Relaxed point defects in Y4MgS7 (C2/m)

Each is one defect in a periodic cell, named by the atoms that it adds and removes. Nearby atoms may have rearranged, and its site needn't be the most stable one. Unless it was free, the lattice is the bulk crystal's, which may come from another functional.

One S vacancy (Mg5S34Y20, charge +2), loosely relaxed in r2SCAN:
59
Lattice="6.2908 -9.566 0.0233 6.2908 9.566 0.0233 -2.998 0 11.1655" pbc="T T T"
Mg 6.308 -5.77 0.028
Mg 6.305 5.77 0.027
Mg 6.461 -2.169 0.063
Mg 0.05 0.002 0.065
Mg 6.461 2.171 0.064
S 1.924 -1.807 0.499
S 1.924 1.811 0.5
S 8.137 -3.893 0.594
S 8.055 0.003 0.597
S 8.137 3.896 0.592
Y 3.324 -3.778 1.918
Y 3.322 3.78 1.923
Y 9.585 -1.901 1.969
Y 9.585 1.909 1.971
S 5.174 -1.786 2.185
S 5.175 1.788 2.184
S 5.21 -5.725 2.287
Y 3.117 0.004 2.256
S 5.206 5.727 2.285
S 11.514 0.002 2.415
S 8.272 -3.805 3.966
S 1.95 -1.904 4.021
S 8.297 0.001 4.013
S 1.948 1.906 4.023
S 8.271 3.807 3.97
Y 6.444 -5.709 4.621
Y 6.432 -1.899 4.572
Y 6.431 1.904 4.57
Y 6.445 5.714 4.618
Y 0.148 0.002 4.732
S 4.729 -3.803 5.514
S 4.703 0.003 5.505
S 4.73 3.808 5.512
S 4.851 -7.637 5.801
S 4.853 7.64 5.801
Y 3.066 -5.731 6.519
Y 3.067 5.735 6.518
Y 3.127 -1.923 6.64
Y 9.343 0.001 6.608
Y 3.126 1.929 6.64
S 1.264 -3.841 7.188
S 7.54 -1.919 7.21
S 7.54 1.924 7.209
S 1.264 3.849 7.19
S 1.341 0.003 7.462
S 4.314 -5.608 8.883
S 4.424 -1.891 8.938
S -1.959 0.003 8.893
S 4.423 1.896 8.939
S 4.315 5.613 8.883
Y -0.197 -2.05 8.99
Y -0.195 2.056 8.991
Y 6.385 -3.797 9.258
Y 6.361 0.002 9.311
Y 6.385 3.799 9.258
S 1.506 -3.741 10.554
S 1.504 3.745 10.556
S 7.854 -1.912 10.662
S 7.855 1.915 10.663

One Y vacancy (Mg5S35Y19, charge -3), loosely relaxed in r2SCAN:
59
Lattice="6.2908 -9.566 0.0233 6.2908 9.566 0.0233 -2.998 0 11.1655" pbc="T T T"
Mg 6.293 -5.73 0.024
Mg 6.29 5.729 0.025
Mg 12.537 -0.002 0.107
S 8.058 0.004 0.549
S 8.067 -3.821 0.576
S 1.762 -1.905 0.557
S 1.764 1.912 0.558
S 8.068 3.826 0.579
Y 3.232 -3.8 1.99
Y 9.608 -1.858 1.979
Y 9.615 1.864 1.984
Y 3.229 3.807 1.992
Y 3.164 0.003 2.092
S 5.174 -5.713 2.294
S 5.198 -1.903 2.3
S 11.444 -0.002 2.336
S 5.196 1.908 2.302
S 5.169 5.718 2.295
S 2.117 -2.01 3.926
S 2.112 2.013 3.925
S 8.245 -3.843 3.997
S 8.247 -0.001 3.983
S 8.247 3.845 3.996
Y 6.458 -5.887 4.62
Y 6.459 -1.939 4.632
Y 6.462 1.943 4.633
Y 6.46 5.892 4.616
S 4.757 -7.612 5.604
S 4.785 0.003 5.588
S 4.768 7.617 5.632
S 4.853 -3.834 5.679
S 4.852 3.835 5.681
Y 3.049 -1.877 6.514
Y 9.545 0.008 6.51
Y 3.048 1.881 6.512
Y 3.146 -5.753 6.552
Y 3.145 5.753 6.554
S 1.299 -3.81 7.21
S 7.616 -1.888 7.217
S 7.61 1.899 7.223
S 1.299 3.814 7.211
S 1.339 0.003 7.344
S 4.395 -5.754 8.917
S 4.396 -1.914 8.874
S -1.925 0.005 8.899
S 4.396 1.922 8.874
S 4.392 5.762 8.919
Y 6.304 -3.836 9.227
Y 0.047 -1.872 9.208
Y 6.331 0.002 9.209
Y 0.049 1.875 9.213
Y 6.302 3.842 9.23
S 1.502 -3.809 10.611
S 7.79 -1.931 10.606
S 7.788 1.936 10.608
S 1.502 3.816 10.613
S 1.465 0.003 10.72
Mg 3.29 -1.899 11.176
Mg 3.292 1.904 11.178

One Mg vacancy (Mg4S35Y20, charge -2), relaxed in r2SCAN:
59
Lattice="6.2908 -9.566 0.0233 6.2908 9.566 0.0233 -2.998 0 11.1655" pbc="T T T"
S 8.036 -3.833 0.604
S 1.825 -1.985 0.585
S 8.059 0.007 0.606
S 1.822 1.996 0.587
S 8.036 3.845 0.605
Y 3.273 -3.818 1.919
Y 9.609 -1.895 1.927
Y 3.161 0.005 1.856
Y 9.612 1.906 1.925
Y 3.273 3.828 1.92
S 5.203 -5.729 2.315
S 5.169 -1.884 2.305
S 5.168 1.89 2.304
S 5.202 5.738 2.315
S 11.441 0.003 2.357
S 8.272 -3.827 4.006
S 1.982 -1.913 3.991
S 8.262 0 4.029
S 1.983 1.913 3.992
S 8.273 3.828 4.007
Y 6.465 -5.742 4.636
Y 6.459 -1.902 4.618
Y 0.135 0.003 4.56
Y 6.459 1.906 4.617
Y 6.466 5.744 4.636
S 4.788 -7.635 5.601
S 4.794 -3.823 5.606
S 4.789 0.002 5.604
S 4.792 3.826 5.602
S 4.793 7.637 5.605
Y 3.118 -5.74 6.572
Y 3.123 -1.907 6.591
Y 9.447 0 6.648
Y 3.122 1.908 6.592
Y 3.118 5.743 6.572
S 1.308 -3.826 7.202
S 7.601 -1.912 7.217
S 1.322 0.002 7.178
S 7.602 1.917 7.216
S 1.309 3.832 7.202
S 4.381 -5.728 8.893
S 4.414 -1.879 8.903
S -1.859 0.007 8.85
S 4.414 1.894 8.904
S 4.38 5.74 8.894
Y 6.309 -3.817 9.287
Y -0.029 -1.894 9.282
Y -0.029 1.906 9.288
Y 6.309 3.828 9.29
Y 6.424 0.006 9.354
S 1.547 -3.833 10.603
S 7.76 -1.985 10.623
S 1.524 0.005 10.603
S 7.759 1.997 10.623
S 1.545 3.843 10.604
Mg 3.292 -5.801 11.186
Mg 3.293 -1.93 11.187
Mg 3.293 1.94 11.187
Mg 3.292 5.821 11.187

One Mg vacancy (Mg4S35Y20, charge -1, atomic moments summing to 0.7 μB), loosely relaxed in r2SCAN:
59
Lattice="6.2908 -9.566 0.0233 6.2908 9.566 0.0233 -2.998 0 11.1655" pbc="T T T"
Mg 6.293 -5.819 0.023
Mg 6.293 1.943 0.025
S 8.038 -3.846 0.596
S 1.84 -2.012 0.578
S 8.054 -0.002 0.609
S 1.822 1.972 0.57
S 8.064 3.825 0.602
Y 9.585 -1.901 1.939
Y 3.182 -0.002 1.86
Y 3.273 3.819 1.918
Y 3.286 -3.835 1.959
Y 9.594 1.88 1.962
S 5.202 -5.756 2.308
S 5.177 -1.897 2.301
S 11.457 -0.02 2.331
S 5.173 1.884 2.303
S 5.199 5.735 2.31
S 8.291 -3.825 3.999
S 1.993 -1.919 3.98
S 8.273 0.002 4.03
S 1.989 1.918 3.983
S 8.282 3.831 4
Y 6.471 -5.733 4.633
Y 6.468 -1.907 4.621
Y 0.146 0 4.552
Y 6.465 1.911 4.621
Y 6.463 5.746 4.637
S 4.79 -7.64 5.585
S 4.78 -3.821 5.597
S 4.798 0.002 5.601
S 4.791 3.825 5.616
S 4.796 7.646 5.621
Y 3.116 -5.749 6.571
Y 3.119 -1.894 6.588
Y 3.116 1.899 6.588
Y 3.109 5.745 6.574
Y 9.44 0.005 6.657
S 1.308 -3.822 7.205
S 7.591 -1.908 7.227
S 1.303 0.002 7.181
S 7.587 1.918 7.23
S 1.299 3.827 7.206
S 4.38 -5.724 8.897
S 4.411 -1.875 8.907
S -1.871 0.027 8.878
S 4.406 1.908 8.908
S 4.378 5.765 8.899
Y -0.011 -1.874 9.246
Y 6.299 3.846 9.248
Y 6.311 -3.811 9.289
Y -0.004 1.914 9.271
Y 6.4 0.013 9.35
S 1.521 -3.815 10.606
S 7.761 -1.961 10.639
S 1.527 0.012 10.6
S 7.743 2.022 10.63
S 1.546 3.856 10.613
Mg 3.29 -1.933 11.184
Mg 3.289 5.832 11.185

One interstitial S atom (Mg5S36Y20, charge -2), loosely relaxed in r2SCAN:
61
Lattice="6.2908 -9.566 0.0233 6.2908 9.566 0.0233 -2.998 0 11.1655" pbc="T T T"
S 8.054 -3.826 0.518
S 8.058 -0.004 0.521
S 1.703 -1.914 0.607
S 1.756 1.939 0.555
S 8.045 3.795 0.58
Y 9.6 -1.915 1.872
Y 9.526 1.904 1.949
Y 3.226 3.836 1.924
Y 3.185 -3.842 1.97
Y 3.187 0.012 1.97
S 11.505 0.106 2.244
S 5.211 5.624 2.229
S 5.13 -5.735 2.288
S 5.112 -1.918 2.278
S 5.124 1.91 2.291
S 8.13 -3.94 3.894
S 8.121 0.109 3.89
S 1.962 -1.911 4.003
S 1.925 1.841 3.98
S 8.216 3.897 4.002
S 4.142 7.661 4.394
Y 6.426 -5.799 4.618
Y 6.438 -1.912 4.56
Y 6.426 1.976 4.615
Y 0.035 -0.15 4.693
Y 6.327 5.891 4.72
S 4.756 -7.706 5.556
S 4.769 -3.831 5.58
S 4.766 0.004 5.579
S 4.775 3.876 5.603
Y 3.208 5.892 6.442
Y 3.107 -5.804 6.543
Y 9.499 -0.154 6.461
Y 3.105 1.971 6.542
Y 3.097 -1.915 6.596
S 5.394 7.643 6.764
S 7.571 -1.912 7.154
S 7.606 1.837 7.179
S 1.317 3.902 7.156
S 1.414 -3.933 7.27
S 1.405 0.108 7.265
S 4.413 -5.736 8.868
S 4.417 -1.912 8.88
S -1.972 0.111 8.905
S 4.405 1.903 8.87
S 4.32 5.631 8.937
Y 6.349 -3.836 9.189
Y 6.348 0.009 9.19
Y 0.015 1.895 9.211
Y 6.298 3.833 9.232
Y -0.07 -1.914 9.289
S 1.477 -3.826 10.638
S 7.831 -1.915 10.554
S 1.48 -0.006 10.641
S 7.779 1.941 10.6
S 1.487 3.795 10.578
Mg 3.269 -9.506 11.159
Mg 3.267 -5.72 11.159
Mg 3.269 -1.915 11.163
Mg 3.269 1.889 11.164
Mg 3.266 5.676 11.165

One interstitial S atom (Mg5S36Y20, charge -1, atomic moments summing to 0.7 μB), loosely relaxed in r2SCAN:
61
Lattice="6.2908 -9.566 0.0233 6.2908 9.566 0.0233 -2.998 0 11.1655" pbc="T T T"
S 8.05 -3.823 0.525
S 8.052 -0.005 0.524
S 1.713 -1.914 0.598
S 1.751 1.933 0.557
S 8.04 3.802 0.583
Y 9.584 -1.914 1.851
Y 9.526 1.907 1.934
Y 3.231 3.833 1.908
Y 3.203 -3.843 1.959
Y 3.203 0.012 1.959
S 11.489 0.072 2.249
S 5.194 5.663 2.236
S 5.137 -5.741 2.285
S 5.121 -1.917 2.278
S 5.132 1.912 2.286
S 8.155 -3.916 3.899
S 8.142 0.086 3.891
S 1.958 -1.916 3.994
S 1.935 1.859 3.977
S 8.225 3.88 4.002
S 4.181 7.696 4.544
Y 6.424 -5.779 4.609
Y 6.435 -1.912 4.563
Y 6.424 1.954 4.607
Y 0.086 -0.093 4.653
Y 6.374 5.832 4.675
S 4.764 -7.702 5.57
S 4.768 -3.826 5.579
S 4.765 -0.001 5.579
S 4.773 3.872 5.588
Y 9.45 -0.092 6.507
Y 3.158 5.828 6.481
Y 3.111 -5.783 6.551
Y 3.099 -1.916 6.595
Y 3.109 1.953 6.55
S 5.35 7.608 6.615
S 7.577 -1.914 7.164
S 7.596 1.86 7.18
S 1.307 3.879 7.157
S 1.392 -3.915 7.267
S 1.377 0.087 7.259
S 4.4 -5.742 8.873
S 4.412 -1.914 8.881
S -1.949 0.073 8.9
S 4.397 1.914 8.874
S 4.334 5.664 8.933
Y 6.33 -3.844 9.2
Y 6.331 0.013 9.198
Y 0.012 1.906 9.226
Y 6.298 3.832 9.249
Y -0.05 -1.919 9.308
S 1.483 -3.825 10.635
S 7.82 -1.916 10.56
S 1.482 -0.006 10.633
S 7.783 1.934 10.599
S 1.494 3.804 10.579
Mg 3.269 -9.516 11.158
Mg 3.267 -5.729 11.161
Mg 3.268 -1.914 11.162
Mg 3.268 1.898 11.163
Mg 3.267 5.687 11.167

One interstitial S atom (Mg5S36Y20, charge -3, atomic moments summing to 0.6 μB), relaxed in r2SCAN:
61
Lattice="6.2908 -9.566 0.0233 6.2908 9.566 0.0233 -2.998 0 11.1655" pbc="T T T"
S 8.057 -3.825 0.512
S 8.059 -0.003 0.515
S 1.707 -1.914 0.601
S 1.759 1.94 0.55
S 8.05 3.795 0.573
Y 9.593 -1.914 1.885
Y 3.217 3.833 1.943
Y 3.177 -3.84 1.991
Y 3.177 0.011 1.992
Y 9.514 1.908 1.971
S 11.498 0.107 2.241
S 5.205 5.623 2.224
S 5.13 -5.733 2.287
S 5.117 -1.917 2.281
S 5.125 1.907 2.29
S 8.124 -3.94 3.888
S 8.117 0.11 3.888
S 1.969 -1.914 3.989
S 1.94 1.849 3.971
S 8.227 3.89 3.994
S 4.14 7.656 4.397
Y 6.415 -5.811 4.631
Y 6.435 -1.913 4.58
Y 6.413 1.983 4.629
Y 0.012 -0.163 4.711
Y 6.302 5.903 4.736
S 4.756 -7.7 5.561
S 4.768 -3.829 5.579
S 4.765 0.001 5.579
S 4.777 3.872 5.598
Y 9.523 -0.167 6.446
Y 3.23 5.9 6.424
Y 3.12 -5.811 6.53
Y 3.118 1.983 6.528
Y 3.098 -1.915 6.579
S 5.394 7.647 6.761
S 7.563 -1.915 7.169
S 7.598 1.847 7.188
S 1.303 3.889 7.164
S 1.417 -3.938 7.272
S 1.41 0.113 7.269
S 4.408 -5.736 8.868
S 4.416 -1.913 8.877
S -1.963 0.112 8.911
S 4.404 1.905 8.871
S 4.327 5.63 8.941
Y 6.357 -3.84 9.167
Y 6.357 0.01 9.167
Y 0.025 1.903 9.193
Y 6.31 3.829 9.21
Y -0.059 -1.916 9.274
S 1.475 -3.827 10.644
S 7.826 -1.916 10.559
S 1.476 -0.004 10.646
S 7.775 1.941 10.608
S 1.484 3.796 10.585
Mg 3.269 -9.507 11.16
Mg 3.266 -5.721 11.16
Mg 3.268 -1.914 11.162
Mg 3.269 1.891 11.164
Mg 3.267 5.677 11.165

One interstitial Y atom (Mg5S35Y21, charge +3), loosely relaxed in r2SCAN:
61
Lattice="6.2908 -9.566 0.0233 6.2908 9.566 0.0233 -2.998 0 11.1655" pbc="T T T"
S 8.415 -3.836 0.458
S 1.779 -1.915 0.567
S 8.061 -0.05 0.589
S 1.771 1.964 0.563
S 8.072 3.832 0.591
Y 6.359 -3.816 1.878
Y 2.936 -3.823 2.047
Y 9.737 -1.871 1.993
Y 3.117 0.074 1.978
Y 9.412 1.845 2.003
Y 3.449 3.785 1.966
S 11.512 0.082 2.33
S 5.219 1.83 2.309
S 5.289 5.74 2.323
S 5.08 -5.897 2.452
S 5.066 -1.75 2.465
S 8.165 -3.821 3.926
S 1.953 -1.917 4.005
S 8.279 0.011 4.033
S 1.991 1.903 4.01
S 8.249 3.833 4.026
Y 0.154 0.004 4.634
Y 6.446 1.917 4.656
Y 6.433 5.74 4.71
Y 6.477 -5.828 4.839
Y 6.474 -1.817 4.844
S 4.725 3.822 5.536
S 4.728 7.661 5.541
S 4.806 -3.824 5.607
S 4.785 -7.663 5.679
S 4.788 0.02 5.69
Y 3.086 -5.723 6.584
Y 3.086 -1.926 6.584
Y 9.417 0.027 6.639
Y 3.125 1.895 6.619
Y 3.196 5.74 6.621
S 1.29 -0.008 7.239
S 1.28 -3.823 7.306
S 7.659 -1.929 7.289
S 7.58 1.929 7.262
S 1.364 3.85 7.262
S 4.464 -5.693 8.839
S 4.468 -1.957 8.839
S -1.884 0.006 8.903
S 4.41 1.913 8.927
S 4.433 5.741 8.927
Y 6.454 -3.827 9.124
Y 0.015 -1.88 9.246
Y 6.329 -0.014 9.219
Y 0.037 1.931 9.194
Y 6.31 3.796 9.27
S 7.859 -1.896 10.627
S 1.43 0.058 10.646
S 1.574 3.808 10.601
S 7.725 1.86 10.67
Mg 3.258 -6.141 10.887
S 1.722 -3.82 10.85
Mg 3.252 -1.499 10.875
Mg 3.276 1.965 11.177
Mg 3.256 5.741 11.154
Mg 3.276 9.517 11.176

S in place of one Y atom (Mg5S36Y19, charge +1), loosely relaxed in r2SCAN:
60
Lattice="6.2908 -9.566 0.0233 6.2908 9.566 0.0233 -2.998 0 11.1655" pbc="T T T"
Mg 6.363 -2.036 0.101
Mg 6.365 2.024 0.103
S 1.944 -1.643 0.533
S 1.947 1.633 0.534
S 8.073 -3.932 0.622
S 8.065 -0.006 0.57
S 8.077 3.919 0.621
S 3.17 -0.002 1.054
Y 9.513 -1.93 1.976
Y 9.516 1.921 1.975
Y 3.35 -3.753 2.081
Y 3.348 3.741 2.083
S 5.199 -5.764 2.308
S 5.238 -1.906 2.287
S 11.444 -0.007 2.344
S 5.233 1.889 2.288
S 5.193 5.751 2.309
S 8.306 -3.806 4.033
S 1.976 -2.01 4.036
S 8.297 -0.007 4.005
S 1.976 1.995 4.036
S 8.305 3.791 4.033
Y 0.259 -0.006 4.541
Y 6.435 -1.909 4.602
Y 6.434 1.896 4.601
Y 6.47 -5.717 4.653
Y 6.47 5.705 4.652
S 4.793 -3.839 5.643
S 4.794 3.827 5.646
S 4.903 -7.667 5.772
S 4.853 -0.007 5.751
S 4.906 7.653 5.776
Y 3.123 -5.779 6.583
Y 3.149 -1.935 6.565
Y 9.409 -0.009 6.574
Y 3.151 1.921 6.564
Y 3.124 5.767 6.584
S 1.312 -3.862 7.239
S 7.593 -1.911 7.246
S 1.349 -0.004 7.249
S 7.594 1.899 7.243
S 1.312 3.852 7.239
Y -0.051 -1.949 8.936
S -1.944 -0.003 8.886
Y -0.047 1.938 8.937
S 4.332 -5.774 8.99
S 4.348 -1.936 8.955
S 4.347 1.923 8.956
S 4.331 5.762 8.992
Y 6.273 -0.006 9.202
Y 6.283 -3.839 9.254
Y 6.282 3.823 9.252
S 1.407 -3.726 10.61
S 1.447 -0.006 10.561
S 1.408 3.714 10.611
S 7.793 -1.956 10.654
S 7.795 1.943 10.652
Mg 3.071 -5.485 11.146
Mg 3.072 5.474 11.149
Mg 9.426 -0.008 11.18

S in place of one Y atom (Mg5S36Y19, charge -1), loosely relaxed in r2SCAN:
60
Lattice="6.2908 -9.566 0.0233 6.2908 9.566 0.0233 -2.998 0 11.1655" pbc="T T T"
Mg 6.261 -1.89 0.043
Mg 6.311 1.891 0.047
Mg 6.28 5.751 0.046
S 8.045 -3.835 0.608
S 1.79 -1.91 0.552
S 8.141 0 0.642
S 1.769 1.918 0.563
S 8.091 3.803 0.62
Y 3.269 -3.811 1.904
Y 9.455 -1.997 2.048
Y 3.218 0.055 2.033
Y 3.261 3.818 1.97
Y 9.528 1.967 2.11
S 11.658 -0.184 2.241
S 5.185 -5.736 2.289
S 5.166 -1.899 2.326
S 5.223 1.928 2.32
S 5.161 5.743 2.327
S 0.695 -0.146 3.486
S 1.914 -1.962 3.937
S 8.22 -3.795 4.029
S 8.243 0.007 3.98
S 2.205 2.205 4.001
S 8.198 3.877 4.008
Y 6.428 -5.81 4.644
Y 6.419 -1.911 4.672
Y 6.427 1.937 4.681
Y 6.337 5.763 4.713
S 4.647 -7.597 5.394
S 4.685 -3.776 5.541
S 4.719 0.008 5.581
S 4.721 7.605 5.593
S 4.826 3.819 5.787
Y 9.532 0.012 6.492
Y 3.116 -5.754 6.563
Y 3.026 1.9 6.61
Y 3.096 5.779 6.611
Y 3.055 -1.857 6.662
S 1.289 -3.809 7.239
S 1.234 3.846 7.231
S 7.574 -1.865 7.257
S 1.304 0.009 7.34
S 7.609 1.886 7.271
S -1.869 0.02 8.829
S 4.407 -5.752 8.899
S 4.403 -1.906 8.94
S 4.408 1.891 8.933
S 4.398 5.74 8.948
Y 0.05 -1.896 9.206
Y 0.082 1.9 9.245
Y 6.32 -3.833 9.287
Y 6.359 -0.002 9.268
Y 6.307 3.81 9.256
S 1.523 -3.829 10.608
S 1.533 3.827 10.632
S 7.787 -1.928 10.689
S 1.505 0.001 10.711
S 7.808 1.879 10.728
Mg -2.918 -0.005 11.055
Mg 3.285 -5.764 11.171

S in place of one Y atom (Mg5S36Y19, charge -3), loosely relaxed in r2SCAN:
60
Lattice="6.2908 -9.566 0.0233 6.2908 9.566 0.0233 -2.998 0 11.1655" pbc="T T T"
Mg 6.291 -5.744 0.045
Mg 6.281 5.706 0.057
S 1.755 -1.907 0.543
S 8.074 -0.012 0.535
S 8.066 -3.845 0.62
S 1.768 1.88 0.566
S 8.069 3.817 0.596
Y 3.255 -3.778 1.993
Y 9.579 -1.891 2.014
Y 9.42 1.965 2.02
Y 3.261 3.768 1.984
Y 3.211 -0.005 2.079
S 5.147 -5.728 2.304
S 5.242 -1.906 2.293
S 11.406 0.114 2.264
S 5.23 1.884 2.299
S 5.173 5.662 2.276
S 2.202 -1.99 3.924
S 8.178 0.106 3.927
S 2.11 2.038 3.92
S 8.227 3.938 4.004
S 8.34 -3.741 4.057
S 5.072 8.585 4.085
Y 6.497 -5.798 4.6
Y 6.399 6.083 4.608
Y 6.464 -1.884 4.652
Y 6.443 2.049 4.681
S 4.815 -7.504 5.602
S 4.813 0.05 5.6
S 4.885 -3.801 5.69
S 4.821 3.913 5.668
Y 9.696 -0.026 6.296
S 5.031 7.448 6.446
Y 3.082 -1.853 6.535
Y 3.06 1.908 6.515
Y 3.151 -5.727 6.554
Y 3.097 5.729 6.674
S 1.377 -3.816 7.227
S 7.662 -1.815 7.188
S 7.676 1.886 7.219
S 1.283 3.818 7.244
S 1.375 0.04 7.338
S -1.933 0.064 8.833
S 4.387 -5.752 8.933
S 4.443 -1.92 8.88
S 4.449 1.899 8.87
S 4.376 5.613 9.017
Y -0.041 -1.925 9.087
Y 6.39 -0.014 9.183
Y 0.047 1.866 9.204
Y 6.293 -3.864 9.281
Y 6.358 3.802 9.27
S 1.504 -3.818 10.612
S 7.814 -1.946 10.629
S 1.507 3.78 10.619
S 1.454 -0.031 10.682
S 7.819 1.867 10.708
Mg 3.275 -1.893 11.148
Mg -2.931 -0.054 11.097
Mg 3.273 1.842 11.14

S in place of one Y atom (Mg5S36Y19, charge -5), loosely relaxed in r2SCAN:
60
Lattice="6.2908 -9.566 0.0233 6.2908 9.566 0.0233 -2.998 0 11.1655" pbc="T T T"
Mg 6.215 1.929 0.026
Mg 6.204 5.779 0.033
Mg 12.449 0.025 0.077
S 8.028 3.855 0.463
S 7.991 -3.784 0.564
S 1.697 -1.912 0.623
S 7.999 0.059 0.562
S 1.691 1.933 0.573
Y 3.303 -3.867 1.757
Y 9.497 -1.824 2.01
Y 9.512 1.903 1.993
Y 3.169 3.881 1.963
S 5.199 -5.742 2.249
Y 3.023 0.072 2.181
S 5.124 -1.819 2.26
S 11.321 0.036 2.295
S 5.089 1.941 2.315
S 5.114 5.771 2.333
S 8.04 3.669 3.783
S 8.169 -3.751 3.991
S 8.11 -0.052 4
S 2.111 2.259 3.952
S 1.52 -1.068 4.177
S 3.365 -3.535 4.419
Y 6.715 6.127 4.485
Y 6.415 -5.752 4.68
Y 6.238 -2.006 4.686
Y 6.366 1.952 4.667
S 4.69 -7.515 5.477
S 4.73 7.638 5.584
S 4.775 0.026 5.664
S 4.872 3.881 5.811
Y 3.136 -5.548 6.322
Y 9.536 0.065 6.446
S 5.277 -3.796 6.53
Y 3.005 -1.834 6.452
Y 3.005 1.905 6.522
Y 3.145 5.808 6.531
S 1.209 -3.732 7.188
S 7.662 -1.751 7.241
S 7.627 1.984 7.181
S 1.354 3.809 7.268
S 1.284 0.091 7.465
S 4.308 -5.799 8.875
S 4.312 -1.791 8.918
S -1.972 0.031 8.892
S 4.347 1.932 8.879
S 4.333 5.831 8.927
Y 6.243 3.867 9.041
Y 6.198 -3.8 9.143
Y 0.007 -1.822 9.202
Y 6.298 0.036 9.18
Y -0.001 1.916 9.229
S 1.515 -3.794 10.492
S 7.712 -1.899 10.617
S 7.708 1.971 10.58
S 1.449 3.858 10.618
S 1.37 0.041 10.771
Mg 3.257 -5.753 11.126
Mg 3.238 -1.803 11.178

S in place of one Y atom (Mg5S36Y19, charge -2, atomic moments summing to 0.7 μB), loosely relaxed in r2SCAN:
60
Lattice="6.2908 -9.566 0.0233 6.2908 9.566 0.0233 -2.998 0 11.1655" pbc="T T T"
Mg 6.289 -5.755 0.045
Mg 6.291 5.748 0.051
S 8.065 0.006 0.544
S 8.053 -3.852 0.601
S 1.77 -1.894 0.551
S 1.779 1.888 0.572
S 8.068 3.848 0.574
Y 3.267 -3.77 1.994
Y 9.464 -1.919 1.966
Y 9.396 1.987 2.023
Y 3.262 3.769 1.987
Y 3.23 0.002 2.091
S 5.143 -5.748 2.306
S 5.255 -1.906 2.293
S 11.429 0.105 2.321
S 5.24 1.903 2.296
S 5.16 5.678 2.28
S 2.199 -1.99 3.932
S 8.194 0.087 3.95
S 2.119 2.029 3.926
S 8.323 -3.755 4.046
S 8.238 3.908 3.997
S 5.036 8.43 3.969
Y 6.488 -5.833 4.598
Y 6.454 6.015 4.611
Y 6.454 -1.893 4.658
Y 6.433 2.024 4.675
S 4.803 -7.573 5.581
S 4.801 0.037 5.602
S 4.886 -3.822 5.68
S 4.836 3.908 5.67
Y 9.61 0.002 6.398
S 5.041 7.515 6.395
Y 3.084 -1.873 6.542
Y 3.067 1.908 6.521
Y 3.172 -5.743 6.551
Y 3.085 5.713 6.637
S 1.372 -3.835 7.227
S 7.645 -1.841 7.22
S 7.659 1.893 7.238
S 1.279 3.814 7.232
S 1.394 0.036 7.351
S 4.395 -5.752 8.931
S 4.441 -1.906 8.886
S -1.921 0.07 8.85
S 4.446 1.919 8.869
S 4.405 5.679 8.965
Y 0.006 -1.886 9.115
Y 6.378 0.007 9.2
Y 0.055 1.881 9.215
Y 6.297 -3.85 9.267
Y 6.369 3.817 9.251
S 1.511 -3.81 10.612
S 1.519 3.812 10.613
S 7.819 -1.909 10.662
S 1.469 -0.008 10.696
S 7.822 1.863 10.733
Mg 3.254 -1.888 11.136
Mg -2.9 -0.03 11.098
Mg 3.271 1.876 11.132

S in place of one Y atom (Mg5S36Y19, charge -4, atomic moments summing to 0.7 μB), loosely relaxed in r2SCAN:
60
Lattice="6.2908 -9.566 0.0233 6.2908 9.566 0.0233 -2.998 0 11.1655" pbc="T T T"
Mg 6.258 -1.81 0.03
Mg 12.463 0.021 0.098
S 8.01 -3.787 0.538
S 8.035 3.848 0.494
S 1.715 -1.894 0.627
S 8.018 0.063 0.565
S 1.703 1.947 0.57
Y 3.293 -3.864 1.732
Y 9.526 -1.833 1.977
Y 9.54 1.892 2.02
Y 3.181 3.877 1.966
Y 3.09 0.092 2.121
S 5.186 -5.704 2.305
S 5.141 -1.839 2.292
S 11.356 0.024 2.32
S 5.122 1.957 2.29
S 5.125 5.766 2.308
S 8.083 3.621 3.837
S 2.116 2.167 3.941
S 8.21 -3.776 3.988
S 8.169 -0.036 4.001
S 1.515 -1.144 4.195
S 2.972 -3.279 4.329
Y 6.56 5.992 4.564
Y 6.466 -5.8 4.678
Y 6.356 -1.946 4.674
Y 6.36 1.921 4.657
S 4.69 -7.512 5.509
S 4.733 0.002 5.619
S 4.739 7.65 5.634
S 4.847 3.899 5.713
Y 3.086 -5.565 6.331
S 5.194 -3.806 6.31
Y 2.97 -1.828 6.535
Y 9.54 0.071 6.481
Y 3.023 1.915 6.531
Y 3.142 5.815 6.553
S 1.19 -3.762 7.245
S 7.641 -1.77 7.236
S 7.609 1.977 7.194
S 1.351 3.819 7.256
S 1.284 0.107 7.45
S 4.297 -5.781 8.857
S 4.33 -1.791 8.91
S -1.977 0.039 8.911
S 4.378 1.946 8.867
S 4.348 5.81 8.937
Y 6.178 -3.799 9.071
Y 6.284 3.87 9.123
Y -0.009 -1.817 9.212
Y 6.323 0.043 9.207
Y -0.005 1.926 9.231
S 1.532 -3.773 10.516
S 7.722 -1.909 10.6
S 7.74 1.977 10.615
S 1.44 3.869 10.599
S 1.4 0.042 10.758
Mg 3.278 -5.721 11.152
Mg 3.236 1.942 11.167
Mg 3.2 5.773 11.181
